Relaxed structures from a DFT study of Hacac adsorbed on Si-terminated CoSi2(111)

They can include metastable forms and reference structures, such as a clean host or a free molecule. Learned potentials proposed many of the starting structures, and made any amorphous part.

A slab (C5Co36H8O2Si72), relaxed in rev-vdW-DF2 with the first 54 atoms held:
123
Lattice="11.3475 0 0 -5.6737 9.8272 0 0 0 30" pbc="T T F"
Si 0 2.184 6
Si 3.783 2.184 6
Si 7.565 2.184 6
Si -1.891 5.46 6
Si 1.891 5.46 6
Si 5.674 5.46 6
Si -3.782 8.735 6
Si 0 8.735 6
Si 3.783 8.735 6
Co 1.891 1.092 6.772
Co 5.674 1.092 6.772
Co 9.456 1.092 6.772
Co 0 4.368 6.772
Co 3.783 4.368 6.772
Co 7.565 4.368 6.772
Co -1.891 7.643 6.772
Co 1.891 7.643 6.772
Co 5.674 7.643 6.772
Si 0 0 7.544
Si 3.783 0 7.544
Si 7.565 0 7.544
Si -1.891 3.276 7.544
Si 1.891 3.276 7.544
Si 5.674 3.276 7.544
Si -3.783 6.552 7.544
Si 0 6.552 7.544
Si 3.783 6.552 7.544
Si 1.891 1.092 9.088
Si 5.674 1.092 9.088
Si 9.456 1.092 9.088
Si 0 4.368 9.088
Si 3.783 4.368 9.088
Si 7.565 4.368 9.088
Si -1.891 7.643 9.088
Si 1.891 7.643 9.088
Si 5.674 7.643 9.088
Co 0 0 9.861
Co 3.783 0 9.861
Co 7.565 0 9.861
Co -1.891 3.276 9.861
Co 1.891 3.276 9.861
Co 5.674 3.276 9.861
Co -3.783 6.552 9.861
Co 0 6.552 9.861
Co 3.783 6.552 9.861
Si 0 2.184 10.633
Si 3.783 2.184 10.633
Si 7.565 2.184 10.633
Si -1.891 5.46 10.633
Si 1.891 5.46 10.633
Si 5.674 5.46 10.633
Si -3.782 8.735 10.633
Si 0 8.735 10.633
Si 3.783 8.735 10.633
Si 1.927 3.246 12.193
Si -1.863 3.25 12.193
Si 5.703 3.251 12.196
Si -3.749 6.536 12.189
Si 3.812 6.538 12.188
Si 0.033 6.553 12.195
Si -5.64 9.813 12.188
Si -1.857 9.815 12.187
Si 1.92 9.818 12.185
Co 0.028 2.162 12.939
Co 7.589 2.167 12.95
Co -1.858 5.442 12.928
Co 1.919 5.439 12.927
Co 5.7 5.449 12.928
Co -3.754 8.72 12.935
Co 3.812 8.726 12.934
Co 3.814 2.16 12.957
Co 0.028 8.743 12.97
Si 1.918 1.073 13.714
Si 9.473 1.075 13.714
Si 0.023 4.349 13.697
Si 3.806 4.351 13.7
Si 7.589 4.357 13.695
Si -1.865 7.635 13.69
Si 1.915 7.634 13.671
Si 5.697 7.635 13.698
Si 5.701 1.09 13.769
Si -1.859 5.449 15.24
Si 1.91 5.425 15.235
Si 5.695 5.475 15.228
Si -3.776 8.713 15.246
Si 0.022 2.149 15.253
Si 3.817 2.152 15.279
Si 7.6 2.17 15.27
Si 3.821 8.711 15.252
Si 0.035 8.78 15.305
Co 1.919 7.61 15.942
Co 1.924 1.064 16.022
Co 9.458 1.06 16.021
Co 0.021 4.337 16
Co 3.792 4.355 16.004
Co 7.595 4.369 15.994
Co -1.864 7.639 15.976
Co 5.698 7.629 16.009
Co 5.736 1.156 16.18
Si 5.689 3.368 16.596
Si 0.019 6.526 16.629
Si -1.868 3.262 16.669
Si 1.9 3.262 16.684
Si -3.752 6.548 16.674
Si 3.792 6.54 16.678
Si -5.66 9.818 16.703
Si -1.889 9.785 16.718
Si 1.929 9.742 16.768
C 5.982 0.924 18.254
O 1.361 9.72 18.392
C 4.628 0.388 18.657
H 3.899 1.175 18.892
H 7.36 2.502 18.852
H 0.561 8.534 19.106
C 6.41 2.056 19.179
H 5.65 2.852 19.237
C -1.247 9.008 19.353
H -2.833 7.597 19.476
O -0.284 8.121 19.5
H -3.359 9.307 19.609
C -2.573 8.59 19.878
H 6.555 1.645 20.196
H -2.518 8.497 20.974

A slab (C5Co36H8O2Si72), relaxed in rev-vdW-DF2 with the first 54 atoms held:
123
Lattice="11.3475 0 0 -5.6737 9.8272 0 0 0 30" pbc="T T F"
Si 0 2.184 6
Si 3.783 2.184 6
Si 7.565 2.184 6
Si -1.891 5.46 6
Si 1.891 5.46 6
Si 5.674 5.46 6
Si -3.782 8.735 6
Si 0 8.735 6
Si 3.783 8.735 6
Co 1.891 1.092 6.772
Co 5.674 1.092 6.772
Co 9.456 1.092 6.772
Co 0 4.368 6.772
Co 3.783 4.368 6.772
Co 7.565 4.368 6.772
Co -1.891 7.643 6.772
Co 1.891 7.643 6.772
Co 5.674 7.643 6.772
Si 0 0 7.544
Si 3.783 0 7.544
Si 7.565 0 7.544
Si -1.891 3.276 7.544
Si 1.891 3.276 7.544
Si 5.674 3.276 7.544
Si -3.783 6.552 7.544
Si 0 6.552 7.544
Si 3.783 6.552 7.544
Si 1.891 1.092 9.088
Si 5.674 1.092 9.088
Si 9.456 1.092 9.088
Si 0 4.368 9.088
Si 3.783 4.368 9.088
Si 7.565 4.368 9.088
Si -1.891 7.643 9.088
Si 1.891 7.643 9.088
Si 5.674 7.643 9.088
Co 0 0 9.861
Co 3.783 0 9.861
Co 7.565 0 9.861
Co -1.891 3.276 9.861
Co 1.891 3.276 9.861
Co 5.674 3.276 9.861
Co -3.783 6.552 9.861
Co 0 6.552 9.861
Co 3.783 6.552 9.861
Si 0 2.184 10.633
Si 3.783 2.184 10.633
Si 7.565 2.184 10.633
Si -1.891 5.46 10.633
Si 1.891 5.46 10.633
Si 5.674 5.46 10.633
Si -3.782 8.735 10.633
Si 0 8.735 10.633
Si 3.783 8.735 10.633
Si -1.859 3.256 12.192
Si 1.924 3.26 12.184
Si 5.709 3.258 12.193
Si -3.749 6.525 12.19
Si 0.033 6.532 12.193
Si 3.817 6.532 12.194
Si -5.639 9.809 12.192
Si -1.859 9.81 12.192
Si 1.925 9.809 12.194
Co 0.028 2.169 12.941
Co 3.816 2.17 12.94
Co 7.595 2.167 12.944
Co -1.861 5.439 12.938
Co 1.922 5.445 12.943
Co 5.705 5.44 12.938
Co -3.752 8.709 12.928
Co 0.029 8.72 12.941
Co 3.815 8.72 12.941
Si 1.917 1.078 13.678
Si 5.698 1.08 13.714
Si 9.482 1.08 13.713
Si 0.029 4.351 13.709
Si 3.804 4.351 13.709
Si 7.59 4.353 13.719
Si -1.866 7.625 13.708
Si 1.916 7.632 13.709
Si 5.699 7.626 13.71
Si -3.756 8.703 15.238
Si 0.027 2.172 15.267
Si 3.806 2.171 15.267
Si 7.591 2.172 15.262
Si -1.866 5.441 15.253
Si 5.7 5.441 15.253
Si 1.916 5.457 15.265
Si 0.023 8.726 15.257
Si 3.812 8.726 15.259
Co 1.914 1.064 15.954
Co 5.697 1.082 16.02
Co 9.479 1.081 16.019
Co 0.035 4.356 16.009
Co 3.795 4.357 16.009
Co 7.589 4.354 16.026
Co -1.87 7.625 16.011
Co 1.915 7.642 16.011
Co 5.701 7.625 16.014
Si 1.911 3.249 16.734
Si -1.866 3.27 16.692
Si 5.685 3.272 16.691
Si -3.763 6.541 16.696
Si 0.015 6.548 16.672
Si 3.804 6.548 16.669
Si -5.646 9.814 16.669
Si -1.883 9.812 16.669
Si 1.91 9.821 16.698
O 1.907 2.9 18.505
H 1.049 5.403 18.946
H 2.802 5.387 18.949
H 1.893 1.195 19.041
C 1.921 5.057 19.54
C 1.908 3.59 19.619
O 1.884 0.671 19.89
H 1.924 5.536 20.526
C 1.898 2.876 20.831
C 1.885 1.491 20.929
H 1.898 3.449 21.756
C 1.871 0.774 22.234
H 0.979 0.132 22.292
H 2.746 0.11 22.3
H 1.875 1.47 23.078

A slab (C5Co36H8O2Si72), relaxed in rev-vdW-DF2 with the first 54 atoms held:
123
Lattice="11.3475 0 0 -5.6737 9.8272 0 0 0 30" pbc="T T F"
Si 0 2.184 6
Si 3.783 2.184 6
Si 7.565 2.184 6
Si -1.891 5.46 6
Si 1.891 5.46 6
Si 5.674 5.46 6
Si -3.782 8.735 6
Si 0 8.735 6
Si 3.783 8.735 6
Co 1.891 1.092 6.772
Co 5.674 1.092 6.772
Co 9.456 1.092 6.772
Co 0 4.368 6.772
Co 3.783 4.368 6.772
Co 7.565 4.368 6.772
Co -1.891 7.643 6.772
Co 1.891 7.643 6.772
Co 5.674 7.643 6.772
Si 0 0 7.544
Si 3.783 0 7.544
Si 7.565 0 7.544
Si -1.891 3.276 7.544
Si 1.891 3.276 7.544
Si 5.674 3.276 7.544
Si -3.783 6.552 7.544
Si 0 6.552 7.544
Si 3.783 6.552 7.544
Si 1.891 1.092 9.088
Si 5.674 1.092 9.088
Si 9.456 1.092 9.088
Si 0 4.368 9.088
Si 3.783 4.368 9.088
Si 7.565 4.368 9.088
Si -1.891 7.643 9.088
Si 1.891 7.643 9.088
Si 5.674 7.643 9.088
Co 0 0 9.861
Co 3.783 0 9.861
Co 7.565 0 9.861
Co -1.891 3.276 9.861
Co 1.891 3.276 9.861
Co 5.674 3.276 9.861
Co -3.783 6.552 9.861
Co 0 6.552 9.861
Co 3.783 6.552 9.861
Si 0 2.184 10.633
Si 3.783 2.184 10.633
Si 7.565 2.184 10.633
Si -1.891 5.46 10.633
Si 1.891 5.46 10.633
Si 5.674 5.46 10.633
Si -3.782 8.735 10.633
Si 0 8.735 10.633
Si 3.783 8.735 10.633
Si -1.852 3.248 12.191
Si 5.692 3.244 12.192
Si 1.922 3.255 12.195
Si 0.024 6.536 12.187
Si 3.815 6.535 12.185
Si -3.749 6.55 12.194
Si -5.634 9.821 12.189
Si -1.868 9.818 12.184
Si 1.921 9.817 12.186
Co 7.593 2.17 12.929
Co -1.866 5.433 12.931
Co 5.706 5.433 12.923
Co 1.916 5.452 12.927
Co 0.026 8.724 12.933
Co 3.811 8.725 12.932
Co 0.038 2.171 12.96
Co 3.794 2.163 12.969
Co -3.751 8.742 12.989
Si 5.694 1.078 13.697
Si 9.484 1.078 13.698
Si 7.588 4.349 13.705
Si 0.026 4.355 13.709
Si 3.803 4.357 13.696
Si -1.864 7.629 13.674
Si 1.915 7.637 13.688
Si 5.695 7.63 13.657
Si 1.905 1.087 13.786
Si 7.586 2.163 15.238
Si -1.872 5.428 15.236
Si 5.705 5.426 15.229
Si 1.909 5.477 15.219
Si 0.038 8.715 15.246
Si 0.016 2.166 15.284
Si 3.801 2.152 15.29
Si 3.793 8.721 15.25
Si -3.757 8.772 15.336
Co -1.857 7.605 15.948
Co 5.692 7.608 15.921
Co 5.695 1.071 15.991
Co 9.478 1.078 15.995
Co 7.587 4.343 16.019
Co 0.005 4.359 16.023
Co 3.817 4.361 15.997
Co 1.911 7.632 15.999
Co 1.886 1.139 16.129
Si 1.915 3.416 16.624
Si -3.767 6.541 16.621
Si 3.803 6.546 16.639
Si 5.697 3.257 16.669
Si 9.457 3.254 16.688
Si 0.015 6.548 16.669
Si -1.821 9.737 16.736
Si 1.911 9.82 16.68
Si 5.604 9.738 16.759
O 2.226 1.39 18.232
O -5.537 9.705 18.487
C 3.124 0.245 18.563
H 1.331 1.168 18.606
H 4.729 1.585 19.124
H 5.291 7.144 19.112
C -4.689 8.787 19.109
C -3.347 8.946 19.117
C 4.182 0.728 19.54
H -2.766 8.192 19.651
H -0.766 9.747 19.726
C 5.927 7.701 19.82
H 6.619 7.001 20.305
H 3.719 1.017 20.499
H 5.259 8.137 20.581

A slab (C5Co36H8O2Si72), relaxed in rev-vdW-DF2 with the first 54 atoms held:
123
Lattice="11.3475 0 0 -5.6737 9.8272 0 0 0 30" pbc="T T F"
Si 0 2.184 6
Si 3.783 2.184 6
Si 7.565 2.184 6
Si -1.891 5.46 6
Si 1.891 5.46 6
Si 5.674 5.46 6
Si -3.782 8.735 6
Si 0 8.735 6
Si 3.783 8.735 6
Co 1.891 1.092 6.772
Co 5.674 1.092 6.772
Co 9.456 1.092 6.772
Co 0 4.368 6.772
Co 3.783 4.368 6.772
Co 7.565 4.368 6.772
Co -1.891 7.643 6.772
Co 1.891 7.643 6.772
Co 5.674 7.643 6.772
Si 0 0 7.544
Si 3.783 0 7.544
Si 7.565 0 7.544
Si -1.891 3.276 7.544
Si 1.891 3.276 7.544
Si 5.674 3.276 7.544
Si -3.783 6.552 7.544
Si 0 6.552 7.544
Si 3.783 6.552 7.544
Si 1.891 1.092 9.088
Si 5.674 1.092 9.088
Si 9.456 1.092 9.088
Si 0 4.368 9.088
Si 3.783 4.368 9.088
Si 7.565 4.368 9.088
Si -1.891 7.643 9.088
Si 1.891 7.643 9.088
Si 5.674 7.643 9.088
Co 0 0 9.861
Co 3.783 0 9.861
Co 7.565 0 9.861
Co -1.891 3.276 9.861
Co 1.891 3.276 9.861
Co 5.674 3.276 9.861
Co -3.783 6.552 9.861
Co 0 6.552 9.861
Co 3.783 6.552 9.861
Si 0 2.184 10.633
Si 3.783 2.184 10.633
Si 7.565 2.184 10.633
Si -1.891 5.46 10.633
Si 1.891 5.46 10.633
Si 5.674 5.46 10.633
Si -3.782 8.735 10.633
Si 0 8.735 10.633
Si 3.783 8.735 10.633
Si -1.848 3.27 12.194
Si 1.904 3.267 12.191
Si 5.703 3.258 12.179
Si -3.741 6.535 12.196
Si 0.026 6.542 12.18
Si 3.798 6.537 12.195
Si -5.645 9.795 12.198
Si -1.867 9.797 12.179
Si 1.916 9.797 12.181
Co 0.026 2.154 12.935
Co 3.793 2.172 12.924
Co 7.608 2.174 12.927
Co 5.699 5.436 12.92
Co -1.853 5.456 12.96
Co 1.902 5.453 12.951
Co -3.748 8.71 12.956
Co 0.019 8.706 12.968
Co 3.799 8.714 12.954
Si 5.695 1.079 13.594
Si 1.915 1.071 13.711
Si 9.473 1.071 13.713
Si 0.021 4.347 13.71
Si 3.795 4.362 13.682
Si 7.592 4.362 13.689
Si 5.694 7.626 13.694
Si -1.865 7.631 13.772
Si 1.905 7.63 13.754
Si 0.019 2.138 15.242
Si 3.772 2.209 15.23
Si 7.612 2.205 15.239
Si 5.696 5.439 15.216
Si -1.859 5.478 15.281
Si 1.9 5.47 15.27
Si -3.742 8.716 15.277
Si 0.024 8.727 15.277
Si 3.776 8.719 15.28
Co 5.689 1.139 15.822
Co 1.923 1.063 16.028
Co 9.456 1.065 16.027
Co 0.018 4.312 16.01
Co 3.787 4.374 15.987
Co 7.599 4.378 15.995
Co 5.692 7.64 15.991
Co 1.886 7.656 16.146
Co -1.846 7.669 16.18
Si 5.687 3.282 16.633
Si 3.838 6.53 16.609
Si 7.534 6.53 16.62
Si 0.01 0.004 16.692
Si 3.849 0.073 16.69
Si 7.519 0.062 16.73
Si 1.913 3.248 16.68
Si 9.463 3.247 16.68
Si 0.024 6.408 16.759
C -1.321 8.002 18.169
C 1.371 8.051 18.161
O 1.285 9.53 18.331
C 0.031 7.354 18.437
O -1.247 9.551 18.393
H -0.226 9.754 18.465
H -3.324 8.011 19.02
H 3.392 8.025 18.971
H 2.506 6.476 19.142
H -2.455 6.455 19.156
C -2.341 7.55 19.196
C 2.408 7.573 19.166
H 0.044 6.835 19.41
H -1.998 7.827 20.209
H 2.087 7.873 20.181

A slab (C5Co36H8O2Si72), relaxed in rev-vdW-DF2 with the first 54 atoms held:
123
Lattice="11.3475 0 0 -5.6737 9.8272 0 0 0 30" pbc="T T F"
Si 0 2.184 6
Si 3.783 2.184 6
Si 7.565 2.184 6
Si -1.891 5.46 6
Si 1.891 5.46 6
Si 5.674 5.46 6
Si -3.782 8.735 6
Si 0 8.735 6
Si 3.783 8.735 6
Co 1.891 1.092 6.772
Co 5.674 1.092 6.772
Co 9.456 1.092 6.772
Co 0 4.368 6.772
Co 3.783 4.368 6.772
Co 7.565 4.368 6.772
Co -1.891 7.643 6.772
Co 1.891 7.643 6.772
Co 5.674 7.643 6.772
Si 0 0 7.544
Si 3.783 0 7.544
Si 7.565 0 7.544
Si -1.891 3.276 7.544
Si 1.891 3.276 7.544
Si 5.674 3.276 7.544
Si -3.783 6.552 7.544
Si 0 6.552 7.544
Si 3.783 6.552 7.544
Si 1.891 1.092 9.088
Si 5.674 1.092 9.088
Si 9.456 1.092 9.088
Si 0 4.368 9.088
Si 3.783 4.368 9.088
Si 7.565 4.368 9.088
Si -1.891 7.643 9.088
Si 1.891 7.643 9.088
Si 5.674 7.643 9.088
Co 0 0 9.861
Co 3.783 0 9.861
Co 7.565 0 9.861
Co -1.891 3.276 9.861
Co 1.891 3.276 9.861
Co 5.674 3.276 9.861
Co -3.783 6.552 9.861
Co 0 6.552 9.861
Co 3.783 6.552 9.861
Si 0 2.184 10.633
Si 3.783 2.184 10.633
Si 7.565 2.184 10.633
Si -1.891 5.46 10.633
Si 1.891 5.46 10.633
Si 5.674 5.46 10.633
Si -3.782 8.735 10.633
Si 0 8.735 10.633
Si 3.783 8.735 10.633
Si 1.938 3.248 12.194
Si 9.462 3.241 12.192
Si 5.696 3.258 12.193
Si -3.756 6.539 12.181
Si 3.805 6.543 12.182
Si 0.03 6.57 12.195
Si -5.648 9.82 12.183
Si -1.858 9.824 12.179
Si 1.909 9.818 12.186
Co 0.023 2.173 12.923
Co -1.861 5.436 12.912
Co 1.917 5.445 12.923
Co 5.695 5.459 12.923
Co -3.762 8.728 12.928
Co 3.807 8.73 12.93
Co 3.829 2.16 12.988
Co 7.56 2.157 12.976
Co 0.023 8.766 13.021
Si -1.878 7.63 13.642
Si 1.911 1.081 13.693
Si 9.47 1.08 13.696
Si 0.025 4.355 13.683
Si 3.804 4.359 13.701
Si 7.581 4.36 13.679
Si 1.916 7.637 13.672
Si 5.691 7.643 13.689
Si 5.692 1.098 13.851
Si 0.023 2.165 15.227
Si -1.859 5.436 15.214
Si 1.91 5.443 15.229
Si 5.69 5.487 15.214
Si -3.789 8.721 15.232
Si 3.82 8.717 15.24
Si 3.816 2.155 15.318
Si 7.569 2.156 15.308
Si 0.017 8.814 15.375
Co -1.881 7.607 15.891
Co 1.908 7.628 15.946
Co 1.909 1.078 15.986
Co 9.466 1.075 15.988
Co 0.024 4.348 15.99
Co 3.786 4.371 16.006
Co 7.599 4.371 15.969
Co 5.691 7.639 16.006
Co 5.713 1.185 16.363
Si -1.858 3.271 16.626
Si 5.693 3.437 16.61
Si -3.762 6.543 16.638
Si 0.012 6.532 16.606
Si 0.007 0.002 16.669
Si 1.892 3.268 16.668
Si 3.784 6.555 16.668
Si -1.963 9.725 16.728
Si 1.985 9.745 16.773
C 5.043 0.99 18.452
C 6.451 1.096 18.473
O 1.582 9.762 18.457
C -1.457 9.581 18.65
H 4.505 1.913 18.702
H 8.083 2.503 18.712
H 0.228 8.606 18.849
O -0.728 8.438 19.019
C 7.13 2.225 19.189
H 2.422 0.784 19.309
H 6.497 3.12 19.27
H -3.264 8.845 19.552
C -2.635 9.747 19.59
H 7.364 1.861 20.204
H 3.404 0.046 20.623
